Relaxed crystal structures

Hf4FeBi2 (I4/mcm), relaxed in r2SCAN:
{"group": "I4/mcm", "cell": {"a": 11.027, "c": 5.201}, "sites": [["Hf", "16k", 0.0815, 0.1959, 0], ["Fe", "4a", 0, 0, 0.25], ["Bi", "8h", 0.1396, 0.6396, 0]]}

Ca3PdBi2 (Pnma), relaxed in r2SCAN:
{"group": "Pnma", "cell": {"a": 12.538, "b": 4.656, "c": 12.021}, "sites": [["Ca", "4c", 0.052, 0.25, 0.125], ["Ca", "4c", 0.2335, 0.25, 0.7994], ["Ca", "4c", 0.3817, 0.25, 0.0483], ["Pd", "4c", 0.1239, 0.25, 0.3672], ["Bi", "4c", 0.3084, 0.25, 0.5004], ["Bi", "4c", 0.4968, 0.25, 0.8068]]}

Au2CdBi (P4/mmm), relaxed in r2SCAN:
{"group": "P4/mmm", "cell": {"a": 3.492, "c": 7.075}, "sites": [["Cd", "1a", 0, 0, 0], ["Bi", "1b", 0, 0, 0.5], ["Au", "2h", 0.5, 0.5, 0.2134]]}

Hf2CdBi2 (I4/mmm), relaxed in r2SCAN:
{"group": "I4/mmm", "cell": {"a": 3.199, "c": 25.552}, "sites": [["Cd", "2a", 0, 0, 0], ["Hf", "4e", 0, 0, 0.4187], ["Bi", "4e", 0, 0, 0.1714]]}
